Relaxed structures from a DFT study of SiCl4 adsorbed on β-Si3N4(0001) with 6.0 NH2 and 6.0 NH per nm²

They can include metastable forms and reference structures, such as a clean host or a free molecule. Learned potentials proposed many of the starting structures, and made any amorphous part.

A slab (Cl4H45N69Si46), relaxed in r2SCAN+rVV10 with the first 60 atoms held:
164
Lattice="13.1581 0 0 -6.5791 11.3953 0 0 0 30" pbc="T T F"
H 10.907 0.976 5
H 6.859 1.361 5
H 1.971 1.461 5
H 4.328 4.775 5
H 0.28 5.159 5
H 8.55 5.26 5
H -2.251 8.573 5
H 6.859 8.957 5
H 1.971 9.058 5
H 4.546 1.866 5.36
H -0.657 2.727 5.36
H 9.268 3.005 5.359
H -2.033 5.664 5.36
H 5.922 6.525 5.36
H 2.689 6.803 5.359
H 4.546 9.463 5.36
H -0.657 10.323 5.36
H -3.89 10.602 5.359
N 8.772 0 6.197
Si 10.487 0.212 6.197
Si 7.731 1.379 6.197
Si 1.52 2.207 6.197
N -0.203 2.392 6.197
N 4.609 2.426 6.197
N 8.752 2.779 6.197
N 2.193 3.798 6.197
Si 3.908 4.011 6.197
Si 1.152 5.177 6.197
Si 8.099 6.006 6.197
N -1.97 6.225 6.197
N 6.376 6.191 6.197
N 2.173 6.577 6.197
N -4.386 7.597 6.197
Si -2.672 7.809 6.197
Si 7.731 8.975 6.197
Si 1.52 9.804 6.197
N -0.203 9.989 6.197
N 4.609 10.023 6.197
N -4.406 10.375 6.197
N 4.386 0 7.649
N 10.985 1.02 7.649
N 1.97 1.372 7.649
N 6.782 1.406 7.649
Si 5.059 1.591 7.649
Si -1.152 2.42 7.649
Si 9.251 3.586 7.649
N -2.193 3.799 7.649
N 4.406 4.818 7.649
N 0.203 5.205 7.649
N 8.549 5.171 7.649
Si -1.52 5.389 7.649
Si 5.427 6.218 7.649
Si 2.672 7.384 7.649
N 4.386 7.597 7.649
N -2.173 8.617 7.649
N 1.97 8.969 7.649
N 6.782 9.003 7.649
Si 5.059 9.188 7.649
Si -1.152 10.017 7.649
Si -3.908 11.183 7.649
N 8.772 0 9.131
Si 10.493 0.2 9.101
Si 7.738 1.39 9.102
Si 1.506 2.208 9.102
N -0.219 2.392 9.095
N 4.618 2.413 9.095
N 8.76 2.792 9.095
N 2.193 3.798 9.131
Si 3.914 3.998 9.102
Si 1.159 5.189 9.101
Si 8.085 6.006 9.102
N -1.962 6.211 9.095
N 6.36 6.19 9.095
N 2.181 6.59 9.094
N -4.386 7.597 9.131
Si -2.665 7.797 9.102
Si 7.738 8.987 9.102
Si 1.505 9.804 9.102
N -0.22 9.988 9.096
N 4.617 10.01 9.094
N -4.399 10.389 9.095
N 10.99 1.002 10.556
N 1.953 1.377 10.557
N 6.795 1.419 10.557
Si 5.076 1.587 10.557
Si -1.163 2.408 10.557
Si 9.246 3.602 10.557
N 4.412 4.8 10.557
N 0.216 5.218 10.556
N 8.531 5.175 10.556
Si -1.504 5.385 10.557
Si 5.415 6.206 10.556
Si 2.667 7.4 10.555
N 4.386 7.596 10.646
N -2.169 8.599 10.557
N 1.951 8.972 10.556
N 6.795 9.017 10.556
Si 5.075 9.183 10.555
Si -1.164 10.004 10.557
Si -3.912 11.199 10.557
N 4.386 0 10.65
N -2.193 3.798 10.651
N -0.156 2.42 11.939
N 4.566 2.453 11.94
N 8.753 2.723 11.939
N 6.42 6.22 11.937
N -2.018 6.251 11.939
N 2.177 6.523 11.937
N -0.159 10.013 11.94
N 4.56 10.046 11.936
N -4.407 10.324 11.94
Si 10.475 0.223 12.016
Si 7.723 1.361 12.021
Si 1.538 2.209 12.021
Si 3.9 4.025 12.02
Si 1.147 5.161 12.017
Si 8.115 6.009 12.017
Si -2.683 7.824 12.021
Si 7.722 8.961 12.02
Si 1.536 9.803 12.02
N 2.195 3.798 12.184
N -4.387 7.598 12.185
N 2.192 11.393 12.184
H 4.152 1.819 12.623
H 9.509 2.679 12.622
H -0.496 3.096 12.622
H -2.434 5.618 12.622
H 2.933 6.479 12.619
H 6.08 6.897 12.619
H 4.143 9.413 12.618
H -3.652 10.282 12.623
H -0.5 10.688 12.623
N 10.924 1.125 13.419
N 6.726 1.291 13.431
N 2.098 1.38 13.431
N 4.339 4.927 13.428
N 0.142 5.096 13.42
N 8.673 5.171 13.421
N -2.244 8.722 13.431
N 6.721 8.891 13.428
N 2.098 8.972 13.428
H 11.905 1.326 13.542
H 8.358 4.22 13.547
H -0.524 5.845 13.547
H 1.783 0.432 13.579
H 6.063 2.038 13.579
H 5.318 5.133 13.564
H 1.786 8.021 13.565
H -1.266 8.923 13.578
H 6.053 9.636 13.564
H 10.501 0.806 14.28
H 7.214 1.048 14.281
H 2.065 1.924 14.281
H 3.903 4.611 14.283
H 0.628 4.885 14.28
H 8.614 5.698 14.281
H -2.696 8.418 14.282
H 7.212 8.671 14.283
H 2.042 9.508 14.283
Cl -0.593 2.69 16.054
Cl 9.256 2.92 16.068
Cl -2.048 5.664 16.096
Si 10.979 3.748 16.729
Cl 10.989 3.723 18.753

A slab (Cl4H45N69Si46), relaxed in r2SCAN+rVV10 with the first 60 atoms held:
164
Lattice="13.1581 0 0 -6.5791 11.3953 0 0 0 30" pbc="T T F"
H 10.907 0.976 5
H 6.859 1.361 5
H 1.971 1.461 5
H 4.328 4.775 5
H 0.28 5.159 5
H 8.55 5.26 5
H -2.251 8.573 5
H 6.859 8.957 5
H 1.971 9.058 5
H 4.546 1.866 5.36
H -0.657 2.727 5.36
H 9.268 3.005 5.359
H -2.033 5.664 5.36
H 5.922 6.525 5.36
H 2.689 6.803 5.359
H 4.546 9.463 5.36
H -0.657 10.323 5.36
H -3.89 10.602 5.359
N 8.772 0 6.197
Si 10.487 0.212 6.197
Si 7.731 1.379 6.197
Si 1.52 2.207 6.197
N -0.203 2.392 6.197
N 4.609 2.426 6.197
N 8.752 2.779 6.197
N 2.193 3.798 6.197
Si 3.908 4.011 6.197
Si 1.152 5.177 6.197
Si 8.099 6.006 6.197
N -1.97 6.225 6.197
N 6.376 6.191 6.197
N 2.173 6.577 6.197
N -4.386 7.597 6.197
Si -2.672 7.809 6.197
Si 7.731 8.975 6.197
Si 1.52 9.804 6.197
N -0.203 9.989 6.197
N 4.609 10.023 6.197
N -4.406 10.375 6.197
N 4.386 0 7.649
N 10.985 1.02 7.649
N 1.97 1.372 7.649
N 6.782 1.406 7.649
Si 5.059 1.591 7.649
Si -1.152 2.42 7.649
Si 9.251 3.586 7.649
N -2.193 3.799 7.649
N 4.406 4.818 7.649
N 0.203 5.205 7.649
N 8.549 5.171 7.649
Si -1.52 5.389 7.649
Si 5.427 6.218 7.649
Si 2.672 7.384 7.649
N 4.386 7.597 7.649
N -2.173 8.617 7.649
N 1.97 8.969 7.649
N 6.782 9.003 7.649
Si 5.059 9.188 7.649
Si -1.152 10.017 7.649
Si -3.908 11.183 7.649
N 8.774 -0.001 9.126
Si 10.495 0.201 9.103
Si 7.742 1.391 9.101
Si 1.507 2.205 9.108
N -0.22 2.39 9.098
N 4.616 2.415 9.095
N 8.762 2.795 9.095
N 2.191 3.796 9.122
Si 3.91 4.001 9.101
Si 1.159 5.186 9.102
Si 8.08 6.006 9.102
N -1.957 6.217 9.1
N 6.357 6.189 9.095
N 2.178 6.589 9.093
N -4.385 7.596 9.126
Si -2.669 7.797 9.093
Si 7.732 8.982 9.102
Si 1.512 9.805 9.101
N -0.216 9.986 9.092
N 4.616 10.009 9.094
N -4.393 10.381 9.101
Si 5.082 1.59 10.549
N 6.786 8.985 10.548
Si -1.163 10.018 10.538
N 4.391 0.004 10.632
N 10.985 1.006 10.556
N 1.957 1.378 10.57
N 6.8 1.41 10.554
Si -1.168 2.411 10.56
Si 9.248 3.615 10.554
N 4.406 4.798 10.555
N 0.22 5.218 10.557
N 8.529 5.184 10.555
Si -1.492 5.392 10.562
Si 5.407 6.205 10.556
Si 2.659 7.395 10.559
N 4.375 7.594 10.646
N -2.179 8.609 10.557
N 1.935 8.967 10.557
Si 5.07 9.178 10.555
Si -3.912 11.195 10.561
N -2.191 3.811 10.652
N 4.568 2.454 11.93
N 8.751 2.737 11.925
N 6.406 6.208 11.937
N 2.162 6.528 11.942
N 4.556 10.052 11.931
Si 10.468 0.229 12.021
Si 7.738 1.378 12.018
Si 1.52 2.222 12.03
N -0.173 2.418 11.95
Si 3.898 4.025 12.024
Si 1.146 5.158 12.028
Si 8.094 5.988 12.034
N -1.982 6.274 11.959
Si -2.728 7.787 11.974
Si 7.705 8.964 12.023
Si 1.542 9.8 12.023
N -0.177 10.036 11.958
N -4.399 10.317 11.953
N 2.2 3.797 12.142
N 8.756 7.592 12.17
N 2.182 11.391 12.163
H -0.437 10.84 12.541
H 9.478 2.731 12.639
H -0.498 3.126 12.611
H 2.906 6.507 12.639
H 6.059 6.857 12.641
H 4.16 9.422 12.628
H 4.466 1.839 12.729
H -2.344 5.643 12.674
H -4.531 10.998 12.715
H -1.235 9.192 13.042
H -2.775 9.719 13.099
N -2.206 8.883 13.341
N 10.878 1.13 13.428
N 6.763 1.321 13.427
N 4.327 4.898 13.442
N 0.171 5.034 13.436
N 8.64 5.172 13.428
N 6.726 8.914 13.429
N 2.087 8.972 13.428
N 1.839 1.318 13.463
H 11.835 1.409 13.576
H 8.327 4.24 13.639
H 5.296 5.108 13.626
H 1.752 8.03 13.572
H 6.044 9.645 13.566
H 6.194 2.105 13.702
H -0.461 5.77 13.715
H 1.057 1.051 14.041
H 2.677 1.373 14.02
H 7.105 0.822 14.234
H 0.645 4.657 14.245
H 8.867 5.713 14.249
H 10.421 0.857 14.285
H 3.827 4.651 14.284
H 7.225 8.703 14.283
H 1.987 9.506 14.282
Cl -2.234 11.093 15.1
Cl -2.177 6.651 15.237
Si -2.219 8.831 15.169
Cl -4.066 8.866 16.128
Cl -0.363 8.919 16.108

A slab (Cl4H45N69Si46), relaxed in r2SCAN+rVV10 with the first 60 atoms held:
164
Lattice="13.1581 0 0 -6.5791 11.3953 0 0 0 30" pbc="T T F"
H 10.907 0.976 5
H 6.859 1.361 5
H 1.971 1.461 5
H 4.328 4.775 5
H 0.28 5.159 5
H 8.55 5.26 5
H -2.251 8.573 5
H 6.859 8.957 5
H 1.971 9.058 5
H 4.546 1.866 5.36
H -0.657 2.727 5.36
H 9.268 3.005 5.359
H -2.033 5.664 5.36
H 5.922 6.525 5.36
H 2.689 6.803 5.359
H 4.546 9.463 5.36
H -0.657 10.323 5.36
H -3.89 10.602 5.359
N 8.772 0 6.197
Si 10.487 0.212 6.197
Si 7.731 1.379 6.197
Si 1.52 2.207 6.197
N -0.203 2.392 6.197
N 4.609 2.426 6.197
N 8.752 2.779 6.197
N 2.193 3.798 6.197
Si 3.908 4.011 6.197
Si 1.152 5.177 6.197
Si 8.099 6.006 6.197
N -1.97 6.225 6.197
N 6.376 6.191 6.197
N 2.173 6.577 6.197
N -4.386 7.597 6.197
Si -2.672 7.809 6.197
Si 7.731 8.975 6.197
Si 1.52 9.804 6.197
N -0.203 9.989 6.197
N 4.609 10.023 6.197
N -4.406 10.375 6.197
N 4.386 0 7.649
N 10.985 1.02 7.649
N 1.97 1.372 7.649
N 6.782 1.406 7.649
Si 5.059 1.591 7.649
Si -1.152 2.42 7.649
Si 9.251 3.586 7.649
N -2.193 3.799 7.649
N 4.406 4.818 7.649
N 0.203 5.205 7.649
N 8.549 5.171 7.649
Si -1.52 5.389 7.649
Si 5.427 6.218 7.649
Si 2.672 7.384 7.649
N 4.386 7.597 7.649
N -2.173 8.617 7.649
N 1.97 8.969 7.649
N 6.782 9.003 7.649
Si 5.059 9.188 7.649
Si -1.152 10.017 7.649
Si -3.908 11.183 7.649
N 8.772 0 9.132
Si 10.493 0.2 9.102
Si 7.738 1.39 9.102
Si 1.506 2.208 9.101
N -0.219 2.392 9.095
N 4.617 2.413 9.095
N 8.759 2.792 9.095
N 2.193 3.799 9.13
Si 3.914 3.999 9.102
Si 1.159 5.189 9.102
Si 8.085 6.006 9.102
N -1.963 6.211 9.094
N 6.36 6.19 9.095
N 2.181 6.591 9.095
N -4.386 7.597 9.131
Si -2.665 7.797 9.101
Si 7.738 8.987 9.102
Si 1.506 9.805 9.102
N -0.219 9.989 9.095
N 4.618 10.01 9.095
N -4.399 10.389 9.095
N 4.386 0 10.65
N 10.99 1.002 10.557
N 1.952 1.377 10.555
N 6.794 1.419 10.558
Si 5.074 1.587 10.557
Si -1.164 2.408 10.556
Si 9.245 3.602 10.557
N 10.964 3.797 10.647
N 4.411 4.802 10.556
N 0.215 5.218 10.556
N 8.53 5.174 10.557
Si -1.505 5.384 10.555
Si 5.416 6.207 10.557
Si 2.667 7.401 10.557
N 4.386 7.597 10.649
N -2.167 8.599 10.555
N 1.953 8.975 10.557
N 6.796 9.017 10.558
Si 5.076 9.184 10.557
Si -1.163 10.005 10.556
Si -3.913 11.199 10.557
N -0.158 2.422 11.937
N 4.562 2.453 11.939
N 8.752 2.726 11.94
N -2.018 6.247 11.935
N 6.422 6.218 11.939
N 2.173 6.526 11.939
N -0.156 10.02 11.937
N 4.564 10.049 11.939
N -4.404 10.322 11.94
Si 10.478 0.227 12.021
Si 7.723 1.362 12.02
Si 1.537 2.213 12.015
Si 3.897 4.027 12.019
Si 1.143 5.164 12.019
Si 8.116 6.008 12.02
Si -2.68 7.82 12.016
Si 7.724 8.959 12.021
Si 1.538 9.806 12.02
N 8.773 0.001 12.186
N 2.193 3.802 12.18
N -4.385 7.596 12.182
H 4.14 1.821 12.62
H 9.508 2.682 12.622
H -0.497 3.101 12.618
H -2.434 5.615 12.619
H 2.929 6.481 12.621
H 6.082 6.895 12.621
H 4.152 9.416 12.624
H -3.645 10.274 12.62
H -0.498 10.693 12.622
N 10.92 1.127 13.43
N 6.721 1.295 13.432
N 2.1 1.381 13.419
N 4.336 4.928 13.428
N 0.143 5.092 13.427
N 8.678 5.179 13.43
N -2.233 8.718 13.42
N 6.726 8.885 13.431
N 2.096 8.975 13.429
H 1.784 0.43 13.547
H -1.252 8.924 13.548
H 11.9 1.335 13.56
H 6.061 2.05 13.556
H 8.362 4.23 13.571
H 5.315 5.134 13.564
H -0.526 5.837 13.562
H 1.784 8.024 13.563
H 6.066 9.635 13.576
H 10.492 0.802 14.285
H 7.234 1.113 14.285
H 2.027 1.91 14.277
H 3.902 4.607 14.282
H 0.638 4.88 14.281
H 8.617 5.721 14.281
H -2.656 8.39 14.277
H 7.22 8.657 14.282
H 2.032 9.511 14.284
Cl -2.453 11.22 15.836
Cl -5.721 11.226 16.375
Cl -4.033 8.409 16.608
Si -3.947 10.416 16.919
Cl -3.633 10.75 18.889
